Relaxed surfaces of Mg4B6O12S (I-43m)

Miller indices refer to the conventional cell with roughly a = 7.7 Å. A slab's termination, or an adsorbate's site, needn't be the most stable one. Unless it was free, the lattice is the bulk crystal's, which may come from another functional.

A (110) slab (24 B, 16 Mg, 48 O and 4 S atoms), relaxed in r2SCAN with the first 42 atoms held:
92
Lattice="6.6531 0 0 -2.2177 12.5452 0 0 0 25.1845" pbc="T T F"
Mg 3.636 0.875 10.634
O 0.978 1.347 10.634
Mg 0.181 3.136 10.634
S 4.435 3.136 10.634
O 0.621 5.799 10.634
Mg -0.799 7.148 10.634
O 3.196 7.62 10.634
S 0 9.409 10.634
Mg 2.398 9.409 10.634
O 2.839 12.072 10.634
B 1.109 0.784 11.992
B 1.109 5.489 11.992
B 3.327 7.057 11.992
B 3.327 11.761 11.992
O 2.527 0.421 12.183
O 0.978 4.031 12.183
O 2.527 5.836 12.211
O 4.744 6.694 12.183
O 3.196 10.303 12.183
O -1.909 12.108 12.211
Mg 3.636 4.267 12.592
Mg -0.799 10.54 12.592
O 4.744 0.016 12.94
O 0.621 1.805 12.94
O 0.309 6.288 12.94
O 2.839 8.077 12.94
B 3.327 0 13.35
B 1.109 3.136 13.35
B -1.109 6.273 13.35
B 3.327 9.409 13.35
O 2.527 3.152 13.76
O 5.057 4.941 13.76
O 4.744 9.425 13.76
O 0.621 11.214 13.76
Mg 5.854 1.131 14.108
Mg 1.418 7.403 14.108
O 3.196 0.895 14.517
O 4.744 2.699 14.49
O 0.309 3.558 14.517
O -1.239 7.167 14.517
O 0.309 8.972 14.49
O 2.527 9.83 14.517
Mg 4.358 12.253 7.221
O 4.418 10.073 7.256
O 0.43 11.471 7.31
O 2.461 2.982 7.399
O 5.1 4.937 7.48
B 1.399 2.904 8.148
B 3.553 9.437 8.111
B 1.095 12.272 8.13
B 5.608 5.894 8.206
O 3.131 8.16 8.25
O 2.532 12.419 8.229
O 0.662 1.627 8.264
Mg 3.577 4.235 8.328
O 0.299 6.211 8.355
Mg -0.634 10.29 8.43
O 2.567 5.84 9.037
O 2.587 0.392 9.136
O 1.007 3.915 9.065
O 4.8 6.706 9.093
O 3.1 10.3 9.147
O -1.869 11.994 9.132
B 1.162 5.53 9.24
B 3.369 7.045 9.231
B 1.114 0.729 9.32
B 3.327 11.715 9.35
B 3.308 2.353 14.645
B 5.558 3.952 14.65
B -1.106 8.62 14.701
B 1.103 10.177 14.699
O 2.82 2.693 16.072
Mg 1.357 4.094 16.131
O 5.398 4.51 16.065
S 2.162 6.292 16.106
O -1.509 8.94 16.083
O 0.927 10.681 16.07
S -2.115 12.503 16.113
Mg 0.323 12.502 16.132
Mg 4.532 6.386 16.166
Mg 3.629 10.17 16.187
B 3.594 2.242 17.115
B 5.585 3.654 17.123
B -0.771 8.347 17.228
B 1.246 9.858 17.255
O 3.731 0.942 17.417
O 0.108 3.088 17.422
O -1.119 7.147 17.598
O 2.482 9.936 17.684
Mg 5.736 1.307 17.753
O 4.481 3.086 17.8
O 0.215 9.135 17.788

A (110) slab (12 B, 8 Mg, 24 O and 2 S atoms), relaxed in r2SCAN with the first 18 atoms held:
46
Lattice="6.6531 0 0 -2.2177 6.2726 0 0 0 24.8365" pbc="T T F"
B 3.327 2.352 11.644
B 1.109 3.92 11.644
O 4.744 2.715 11.835
O 0.978 5.378 11.835
O 2.527 3.573 11.863
Mg 3.636 5.142 12.244
O 2.839 1.332 12.592
O 0.309 3.121 12.592
B 3.327 0 13.002
B -1.109 3.136 13.002
O 5.057 4.468 13.412
O 2.527 6.257 13.412
Mg 1.418 2.006 13.76
O 0.309 0.437 14.142
O 5.414 2.242 14.169
O 0.309 5.851 14.169
B 5.544 0.784 14.36
B -1.109 5.489 14.36
O 5.107 4.24 7.086
O 2.295 6.229 7.086
Mg 3.572 5.051 7.836
B 3.46 0.042 7.861
B -1.114 3.276 7.861
O 2.711 1.17 8.174
O 0.199 2.946 8.174
O 4.662 2.529 8.701
O 2.507 3.545 8.694
O 0.831 5.238 8.701
B 3.224 2.306 8.906
B 1.1 3.808 8.906
Mg 2.29 0.028 10.142
Mg -0.737 2.168 10.142
S 4.334 6.129 10.226
O 3.14 1.79 10.348
O 0.641 3.557 10.348
Mg 4.697 3.127 15.726
Mg 1.383 5.471 15.726
O 5.089 0.478 15.792
O -1.246 4.958 15.792
S 2.271 3.212 15.898
B 5.844 0.985 16.83
B -1.019 5.838 16.83
O 2.396 0.057 17.135
O -0.745 2.278 17.135
O 0.113 0.16 17.511
Mg 1.336 1.889 17.636

A (211) slab (24 B, 16 Mg, 48 O and 4 S atoms), relaxed in r2SCAN with the first 38 atoms held:
92
Lattice="6.6531 0 0 0 10.8645 0 0 0 26.8652" pbc="T T F"
O 5.414 1.549 11.207
Mg 5.854 5.432 11.226
O 5.414 9.315 11.207
B 3.327 4.074 11.317
B 3.327 6.79 11.317
O 4.744 3.883 11.68
O 4.744 6.982 11.68
S 2.218 0 12.101
Mg 4.616 0 12.101
B 5.544 2.716 12.101
O 0.309 3.126 12.085
O 0.309 7.738 12.085
B 5.544 8.148 12.101
O 2.527 3.856 12.538
O 2.527 7.009 12.538
O 0.621 5.432 12.574
B 1.109 4.074 12.885
B 1.109 6.79 12.885
O 5.057 2.306 13.433
O 5.057 8.558 13.433
O 5.414 0 13.89
Mg 3.636 3.474 14.107
Mg 3.636 7.39 14.107
O 0.978 3.883 14.343
O 0.978 6.982 14.343
Mg 1.418 0 14.362
B 5.544 1.358 14.453
B 5.544 9.506 14.453
O 0.309 1.549 14.816
O 0.309 9.315 14.816
O 2.527 2.306 15.222
B 1.109 2.716 15.237
Mg 0.181 5.432 15.237
S 4.435 5.432 15.237
B 1.109 8.148 15.237
O 2.527 8.558 15.222
O 4.744 1.577 15.674
O 4.744 9.288 15.674
O 0.294 2.326 7.124
O 1.015 0.028 7.681
Mg 5.576 3.415 7.818
B 0.918 1.544 8.034
O 3.621 3.994 8.097
Mg 5.179 6.889 8.071
O 3.27 7.046 8.098
Mg 3.575 0.306 8.299
O 2.405 1.816 8.368
B 1.261 9.872 8.499
O 2.606 9.418 8.557
Mg 2.519 5.401 8.822
O 4.652 2.091 8.923
B 3.33 2.848 8.897
S 0.053 5.356 8.885
B 3.35 8.152 9.001
O 4.821 8.524 8.976
O 0.286 1.568 9.433
O 0.391 9.274 9.408
O 5.099 10.799 9.444
B 5.569 1.324 9.762
B 5.575 9.482 9.753
O 2.84 3.164 10.281
O 2.871 7.812 10.342
O 3.19 5.454 10.738
Mg 1.423 1.99 10.926
Mg 1.44 8.889 11.052
O 2.876 0.007 15.604
B 3.321 1.301 15.97
B 3.332 9.521 16.01
O 0.629 3.112 16.567
O 0.554 7.744 16.564
O 1.195 5.415 16.942
Mg 6.007 1.733 17.212
Mg 5.812 9.038 17.34
Mg 3.295 5.573 17.387
O 3.214 9.409 17.416
O 3.143 1.52 17.493
B 1.103 4.074 17.558
B 1.091 6.875 17.618
B 3.402 2.783 17.937
O 2.526 3.811 18.019
O 2.438 7.138 17.992
O 4.752 3.058 18.249
O 4.712 7.743 18.388
B 3.156 8.329 18.49
S 6.613 0.014 18.618
B 5.532 4.182 18.594
O 0.198 3.996 18.679
O 4.873 5.393 18.693
B 5.502 6.698 18.66
O 0.182 6.803 18.713
Mg 2.308 10.542 18.732
O 2.835 8.934 19.636

A (310) slab (30 B, 20 Mg, 60 O and 5 S atoms), relaxed in r2SCAN with the first 40 atoms held:
115
Lattice="7.6823 0 0 -3.8412 12.1468 0 0 0 26.4547" pbc="T T F"
Mg -2.456 11.469 11.131
Mg 2.456 3.305 11.329
O -0.535 11.128 11.301
B 0 1.822 11.399
B 0 7.895 11.399
O 2.726 5.213 11.68
O 1.115 6.962 11.652
O 1.115 1.06 11.994
O 4.956 6.229 12.019
S 3.841 9.717 12.007
O 6.568 2.075 12.333
O 4.956 0.326 12.361
B 3.841 5.466 12.614
B 0 11.54 12.614
Mg 6.298 3.983 12.684
O -0.535 8.307 12.712
Mg -2.456 7.966 12.882
O 4.376 4.154 13.026
O 2.726 2.442 13.066
B 1.921 1.215 13.221
B 5.762 1.215 13.221
O 0.535 10.423 13.417
O -1.115 12.135 13.376
Mg 1.385 6.61 13.56
O 3.306 6.269 13.731
B 3.841 3.037 13.829
B 0 9.11 13.829
Mg 2.456 10.593 13.758
O 6.568 0.354 14.11
O 4.956 2.103 14.082
O 1.115 1.37 14.448
S 0 4.859 14.436
O 1.115 8.348 14.424
O 4.956 7.614 14.79
O -1.115 9.363 14.762
B 0 0.607 15.043
B 3.841 6.681 15.043
O 3.306 3.449 15.141
Mg -1.385 11.271 15.114
Mg 1.385 3.107 15.312
O 1.301 3.546 7.318
O -1.199 11.866 7.398
O -2.808 10.036 7.638
Mg 2.295 1.532 7.685
O 3.645 5.646 7.871
O 0.354 1.668 8.132
B 0.3 3.025 8.064
Mg 1.853 5.178 8.106
B 3.964 9.239 8.172
B -1.9 11.098 8.261
O 2.763 11.986 8.26
O 4.37 7.935 8.461
Mg 5.081 4.317 8.617
O 2.676 9.592 8.64
O -0.608 3.825 8.794
B 2.175 10.91 8.778
B 3.892 6.559 8.939
B -0.052 0.557 9
Mg -1.454 8.291 9.008
O -1.059 10.138 9.213
O -2.73 11.874 9.268
S 3.773 2.482 9.403
O 5.041 5.961 9.607
O 1.132 11.105 9.635
O 2.719 6.846 9.821
O 1.074 5.181 9.9
B -0.038 4.263 10.202
B -0.02 10.335 10.204
O 7.091 1.022 10.283
Mg 5.155 0.782 10.488
Mg 2.401 8.651 10.481
O -1.086 7.295 10.629
O 0.514 9.003 10.57
B 1.912 6.038 10.797
B -1.9 6.08 10.837
O 0.535 3.119 10.9
O -1.103 4.842 10.957
O 2.801 9.663 15.435
O -3.308 11.435 15.412
B -1.932 8.535 15.689
B 1.959 8.472 15.655
O 4.418 5.548 15.774
O 2.729 7.217 15.8
O 7.111 1.418 16.104
Mg 5.142 1.622 16.113
Mg -1.399 5.841 16.16
B 3.835 10.297 16.242
B 3.815 4.296 16.262
O -1.118 7.684 16.536
O -2.711 9.417 16.534
O 4.956 3.496 16.825
O 1.152 8.625 16.804
S 0.086 11.914 16.962
O 1.004 2.858 17.136
O 2.773 4.549 17.192
B -0.026 1.881 17.42
B 0.003 7.983 17.464
O 3.311 10.833 17.536
B 5.991 3.601 17.726
Mg 2.531 6.457 17.737
O 0.517 6.531 17.822
O -1.143 4.879 17.91
O 0.508 0.794 18.187
O 6.522 2.452 18.15
B 1.955 3.517 18.15
B 0.183 5.283 18.298
Mg 1.574 9.754 18.316
B -3.413 11.572 18.269
O -0.299 8.774 18.568
Mg -2.218 9.158 18.577
Mg 2.463 0.789 18.659
O 2.715 2.648 18.842
O 1.095 4.518 18.885
O -2.41 11.056 18.991
S 3.337 8.133 19.258

A (321) slab (30 B, 20 Mg, 60 O and 5 S atoms), relaxed in r2SCAN with the first 43 atoms held:
115
Lattice="6.6531 0 0 -2.2177 16.5957 0 0 0 24.8958" pbc="T T F"
O 0.309 7.26 10.681
Mg -0.799 16.362 10.836
O 5.057 8.801 11.014
O 4.744 11.158 10.97
O 3.196 15.915 10.991
B 5.544 7.409 11.063
B 3.327 11.558 11.063
O 3.196 3.218 11.28
O 2.839 5.569 11.266
O 0.309 10.356 11.277
B 3.327 1.778 11.576
B -1.109 10.076 11.576
S 0 14.225 11.576
Mg 2.398 14.225 11.576
Mg 5.854 3.129 11.743
O 4.744 1.522 11.896
B 5.544 0.296 12.09
B 3.327 4.445 12.09
Mg 1.418 6.589 12.149
O 0.309 0.702 12.152
O 2.839 11.709 12.448
O 4.744 4.565 12.482
O 5.414 6.945 12.458
O 2.527 1.333 12.734
Mg 1.418 10.435 12.889
O 0.309 5.231 13.023
O -1.239 9.988 13.044
B 1.109 1.482 13.116
O 0.621 2.874 13.068
B 5.544 5.631 13.116
O 2.527 4.429 13.33
O 3.196 13.887 13.333
O 2.839 16.238 13.32
B 1.109 4.149 13.629
S 2.218 8.298 13.629
Mg 4.616 8.298 13.629
B 3.327 12.447 13.629
Mg -0.799 13.798 13.797
O 4.744 12.19 13.95
B -1.109 10.965 14.143
B 3.327 15.114 14.143
Mg 3.636 0.662 14.202
O 0.309 11.37 14.205
O 0.303 0.862 7.227
O -1.162 15.051 7.216
Mg 1.449 15.307 7.817
O 0.456 13.484 7.895
B -0.948 13.928 7.857
B -1.271 16.516 7.925
Mg 5.599 1.892 8.099
O 2.579 12.436 8.137
O 2.419 0.062 8.292
O 0.322 6.941 8.311
O 3.607 2.241 8.425
B 1.252 12.402 8.384
O 4.85 13.151 8.626
O 4.695 0.256 8.84
Mg 5.629 5.66 8.764
O 3.599 5.177 8.924
B 3.336 1 8.996
B 3.389 13.279 8.992
O 2.886 14.62 8.957
O 1.088 9.117 9.22
O 0.635 11.505 9.201
Mg 2.587 3.61 9.299
B 0.945 7.578 9.326
O -1.899 16.171 9.276
S 0.084 3.56 9.521
B 3.369 15.945 9.52
O 2.453 7.25 9.648
Mg 3.444 8.841 9.784
B 3.355 6.128 9.922
B 1.132 10.249 9.985
O 4.712 6.732 10.147
Mg -0.79 12.447 10.161
O 2.869 1.01 10.424
O 3.255 12.865 10.434
O 2.552 10.476 10.463
O 0.992 1.014 14.498
O 5.067 5.771 14.549
O -1.899 15.213 14.518
Mg 3.868 4.185 14.712
O 2.502 12.033 14.834
B 1.084 12.222 15.122
O 0.92 4.047 15.159
O 0.532 13.521 15.24
O 0.283 15.934 15.224
B -1.203 16.304 15.243
O -1.019 7.984 15.343
O 2.536 15.104 15.337
O 5.071 10.337 15.425
Mg 1.049 7.906 15.628
B 5.527 6.481 15.697
B 1.186 5.177 15.831
B 1.189 14.994 15.826
Mg -0.026 1.857 15.859
S 4.32 2.276 15.958
O 0.291 6.166 16.13
O 2.54 5.421 16.164
B -1.125 9.218 16.215
Mg 3.804 11.677 16.269
O -1.851 16.593 16.505
O 0.913 11.674 16.645
B 3.31 6.444 16.678
O 0.296 9.352 16.741
O 4.627 6.293 16.801
B 1.18 10.377 16.854
O 2.654 7.671 16.953
O 2.539 10.052 17.08
Mg 3.434 15.246 17.059
B 3.31 8.896 17.158
O 1.31 14.845 17.227
O 4.626 9.024 17.319
Mg 0.052 13.422 17.304
S 4.456 13.181 17.951

A (111) slab (30 B, 20 Mg, 60 O and 5 S atoms), relaxed in r2SCAN with the first 38 atoms held:
115
Lattice="10.8645 0 0 5.4322 9.4089 0 0 0 25.0991" pbc="T T F"
O 5.432 0.473 10.799
O 3.126 4.468 10.799
O 7.738 4.468 10.799
O 3.883 2.242 11.155
O 6.982 2.242 11.155
O 5.432 4.925 11.155
B 4.074 0.784 11.286
B 6.79 0.784 11.286
B 2.716 3.136 11.286
B 8.148 3.136 11.286
B 4.074 5.489 11.286
B 6.79 5.489 11.286
Mg 10.864 2.261 11.595
Mg 7.39 8.278 11.595
Mg 14.338 8.278 11.595
S 0 0 12.395
Mg 10.864 6.273 12.576
O 3.856 0.437 12.704
O 7.009 0.437 12.704
O 2.306 3.121 12.704
O 8.558 3.121 12.704
O 3.883 5.851 12.704
O 6.982 5.851 12.704
O 10.864 3.61 13.016
O 8.558 7.604 13.016
O 13.171 7.604 13.016
O 9.315 5.378 13.373
O 12.414 5.378 13.373
O 10.864 8.062 13.373
B 9.506 3.92 13.504
B 12.223 3.92 13.504
B 8.148 6.273 13.504
B 13.581 6.273 13.504
B 9.506 8.625 13.504
B 12.223 8.625 13.504
Mg 3.474 2.006 13.813
Mg 7.39 2.006 13.813
Mg 5.432 5.398 13.813
S 5.432 3.136 7.584
Mg 3.401 1.963 7.701
Mg 7.464 1.963 7.701
Mg 5.432 5.482 7.701
O 3.954 0.267 8.313
O 6.91 0.267 8.313
O 2.209 3.291 8.313
O 8.656 3.291 8.313
O 3.687 5.85 8.313
O 7.178 5.85 8.313
Mg 0 0 8.452
O 1.682 0.971 8.72
O 9.182 0.971 8.72
O 10.864 2.609 8.72
O 5.432 7.466 8.72
O 7.692 8.104 8.72
O 14.037 8.104 8.72
B 9.509 2.444 9.062
B 12.22 2.444 9.062
Mg 8.731 5.041 9.124
Mg 12.998 5.041 9.124
B 6.871 7.013 9.062
B 14.858 7.013 9.062
Mg 10.864 8.736 9.124
B 8.226 9.361 9.062
B 13.503 9.361 9.062
S 10.864 6.273 9.995
Mg 5.432 3.136 10.207
O 3.089 0.009 10.549
O 7.775 0.009 10.549
O 1.553 2.67 10.549
O 9.312 2.67 10.549
O 3.896 6.729 10.549
O 6.969 6.729 10.549
Mg 0 0 14.739
S 5.432 3.136 14.791
O 9.307 3.576 14.954
O 12.422 3.576 14.954
O 7.75 6.272 14.954
O 13.979 6.272 14.954
O 9.308 8.97 14.954
O 12.421 8.97 14.954
O 2.299 1.327 15.227
O 8.566 1.327 15.227
O 5.432 6.754 15.227
O 10.864 1.778 15.585
O 6.972 8.52 15.585
O 14.757 8.52 15.585
B 9.545 2.33 15.699
B 12.183 2.33 15.699
B 6.791 7.102 15.699
B 14.938 7.102 15.699
B 8.11 9.386 15.699
B 13.619 9.386 15.699
Mg 9.106 5.258 15.932
Mg 12.622 5.258 15.932
Mg 10.864 8.303 15.932
O 3.136 0.069 17.139
O 7.728 0.069 17.139
O 1.628 2.682 17.139
O 9.236 2.682 17.139
Mg 5.432 3.136 17.095
S 10.864 6.273 17.113
O 3.924 6.658 17.139
O 6.94 6.658 17.139
O 5.432 0.498 17.457
B 4.075 0.886 17.531
B 6.79 0.886 17.531
B 2.805 3.086 17.531
B 8.059 3.086 17.531
O 3.147 4.456 17.457
O 7.717 4.456 17.457
B 4.162 5.437 17.531
B 6.702 5.437 17.531
O 3.891 2.246 17.91
O 6.974 2.246 17.91
O 5.432 4.916 17.91

A (411) slab (36 B, 24 Mg, 72 O and 6 S atoms), relaxed in r2SCAN with the first 53 atoms held:
138
Lattice="10.8645 0 0 -5.4322 11.5235 0 0 0 25.68" pbc="T T F"
O 5.432 6.374 10.781
B -2.716 10.883 10.906
B 2.716 10.883 10.906
O -3.126 9.515 11.277
O 3.126 9.515 11.277
B 4.074 6.402 11.359
B 6.79 6.402 11.359
O -1.549 4.364 11.821
O 1.549 4.364 11.821
S 0 7.682 11.812
O 5.432 9.347 11.833
Mg 5.432 3.945 11.959
O 3.126 0.191 12.055
O 7.738 0.191 12.055
O 3.883 5.136 12.094
O 6.982 5.136 12.094
Mg 1.958 1.742 12.317
Mg 8.906 1.742 12.317
O 3.856 7.504 12.316
O 7.009 7.504 12.316
B -4.074 8.963 12.264
B 4.074 8.963 12.264
Mg 0 5.375 12.464
O 0 11.496 12.592
B 2.716 4.481 12.717
B 8.148 4.481 12.717
O 3.126 3.113 13.088
O 7.738 3.113 13.088
B 4.074 0 13.17
B 6.79 0 13.17
S 0 1.28 13.622
O 5.432 2.945 13.643
O -3.883 9.485 13.631
O 3.883 9.485 13.631
Mg 0 9.067 13.77
O -2.306 5.313 13.866
O 2.306 5.313 13.866
O -1.549 10.258 13.905
O 1.549 10.258 13.905
O 3.856 1.102 14.127
O 7.009 1.102 14.127
B 4.074 2.561 14.075
B 6.79 2.561 14.075
Mg 3.474 6.864 14.128
Mg 7.39 6.864 14.128
Mg 5.432 10.496 14.275
O 0 5.094 14.403
B -2.716 9.603 14.528
B 2.716 9.603 14.528
O -2.306 8.234 14.898
O 2.306 8.234 14.898
B -1.358 5.122 14.98
B 1.358 5.122 14.98
O 0 8.591 7.044
B -1.133 8.415 7.799
B 1.133 8.415 7.799
O -1.937 9.567 8.107
O 1.937 9.567 8.107
O 0 11.005 8.222
O 3.933 5.194 8.282
O 6.932 5.194 8.282
O 2.354 1.549 8.471
O 8.51 1.549 8.471
Mg 3.405 3.077 8.531
Mg 7.46 3.077 8.531
O -1.457 7.346 8.517
O 1.457 7.346 8.517
S 5.432 8.687 8.459
Mg 5.432 6.328 8.698
B -1.208 10.567 8.735
B 1.208 10.567 8.735
O 0 1.08 8.967
B 3.091 5.395 9.305
B 7.773 5.395 9.305
B 1.36 1.347 9.402
B 9.505 1.347 9.402
O 2.233 4.357 9.501
O 8.631 4.357 9.501
Mg -3.046 8.381 9.527
Mg 3.046 8.381 9.527
Mg 0 6.441 9.565
S 5.432 2.7 9.895
Mg 5.432 10.628 9.919
O -1.48 10.871 10.026
O 1.48 10.871 10.026
O 0 4.435 10.079
O 3.177 6.486 10.201
O 7.687 6.486 10.201
O 1.637 0.014 10.28
O 9.227 0.014 10.28
B -1.286 3.821 10.475
B 1.286 3.821 10.475
O 1.392 2.406 10.556
O 9.473 2.406 10.556
Mg 5.432 0.482 10.712
Mg 0 2.887 15.377
O 3.934 3.047 15.427
O 6.931 3.047 15.427
O 0 8.201 15.601
S 5.432 6.329 15.659
O -3.09 10.426 15.721
O 3.09 10.426 15.721
O -1.61 3.936 15.815
O 1.61 3.936 15.815
Mg 3.588 0.453 15.946
Mg 7.276 0.453 15.946
B -1.387 7.704 15.875
B 1.387 7.704 15.875
O -1.538 6.271 15.968
O 1.538 6.271 15.968
O 5.432 10.23 16.159
B 2.865 3.232 16.366
B 7.999 3.232 16.366
Mg 5.432 3.886 16.517
O 2.341 1.85 16.733
O 8.523 1.85 16.733
B -4.112 10.309 16.78
B 4.112 10.309 16.78
B 1.264 1.191 17.24
B 9.6 1.191 17.24
O 0 1.827 17.156
O -1.673 8.283 17.286
O 1.673 8.283 17.286
Mg 0 9.378 17.326
S 5.432 0.148 17.447
Mg 2.623 5.54 17.432
Mg 8.241 5.54 17.432
O 3.483 3.905 17.458
O 7.381 3.905 17.458
O -3.96 9.098 17.607
O 3.96 9.098 17.607
Mg 5.432 7.648 17.732
O -3.999 11.456 17.662
O 3.999 11.456 17.662
B -2.987 8.162 17.771
B 2.987 8.162 17.771
O 3.451 7.012 18.317
O 7.414 7.012 18.317

A (110) slab (24 B, 16 Mg, 48 O and 4 S atoms), relaxed in r2SCAN:
92
Lattice="6.6531 0 0 -2.2177 12.5452 0 0 0 25.1845" pbc="T T F"
S 0.136 9.41 6.922
Mg -1.027 7.265 7.078
O 3.648 7.692 7.122
O 0.013 5.633 7.249
Mg 2.392 9.079 7.461
B 0.464 5.247 8.413
B 3.524 7.158 8.452
O 1.087 3.991 8.665
O 3.217 10.473 8.722
O 2.59 0.493 8.814
O 2.607 6.142 8.758
O -1.757 12.039 8.801
O 4.879 6.903 8.872
B 1.26 0.644 8.967
Mg -0.526 10.29 9.007
B 3.53 11.759 8.987
Mg 3.206 4.469 9.22
O 0.581 1.747 9.371
O 2.862 8.305 9.384
O 4.889 0.121 9.53
O 0.206 5.975 9.646
B 1.046 3.126 9.788
B 3.398 0.01 9.921
B 3.416 9.468 9.936
B 5.492 6.297 9.977
O 2.43 3.059 10.28
O 4.813 4.97 10.347
Mg 1.571 7.174 10.324
O 4.84 9.474 10.285
O 0.747 11.198 10.26
Mg 5.853 1.397 10.758
O 0.144 3.448 10.935
O 0.447 8.911 10.877
O 3.227 0.858 11.107
O 2.655 9.929 11.09
O 4.583 2.756 11.161
B 5.383 3.962 11.226
O -1.217 7.191 11.151
B -0.972 8.622 11.242
B 1.209 10.135 11.227
B 3.19 2.338 11.287
S 0.037 0.093 12.592
O 2.592 2.628 12.592
Mg 1.137 4.047 12.592
O 5.51 4.536 12.592
S 2.146 6.258 12.592
Mg 4.534 6.257 12.592
O -1.352 9.069 12.592
Mg 3.823 10.321 12.592
O 0.958 10.643 12.592
Mg 0.209 12.43 12.592
B 3.19 2.338 13.898
B -0.972 8.622 13.942
O 4.583 2.756 14.023
B 5.383 3.962 13.959
O -1.217 7.191 14.034
B 1.209 10.135 13.958
O 3.227 0.858 14.077
O 2.655 9.929 14.095
O 0.144 3.448 14.249
O 0.447 8.911 14.307
Mg 5.853 1.397 14.426
O 4.813 4.97 14.837
O 2.43 3.059 14.904
Mg 1.571 7.174 14.86
O 4.84 9.474 14.9
O 0.747 11.198 14.925
B 5.492 6.297 15.207
B 3.416 9.468 15.248
B 3.398 0.01 15.264
B 1.046 3.126 15.396
O 0.206 5.975 15.539
O 4.889 0.121 15.655
O 0.581 1.747 15.814
O 2.862 8.305 15.8
Mg 3.206 4.469 15.964
B 1.26 0.644 16.218
Mg -0.526 10.29 16.178
B 3.53 11.759 16.197
O 4.879 6.903 16.312
O 2.59 0.493 16.37
O 2.607 6.142 16.427
O -1.757 12.039 16.384
O 1.087 3.991 16.52
O 3.217 10.473 16.462
B 3.524 7.158 16.732
B 0.464 5.247 16.771
Mg 2.392 9.079 17.723
O 0.013 5.633 17.935
Mg -1.027 7.265 18.106
O 3.648 7.692 18.062
S 0.136 9.41 18.263
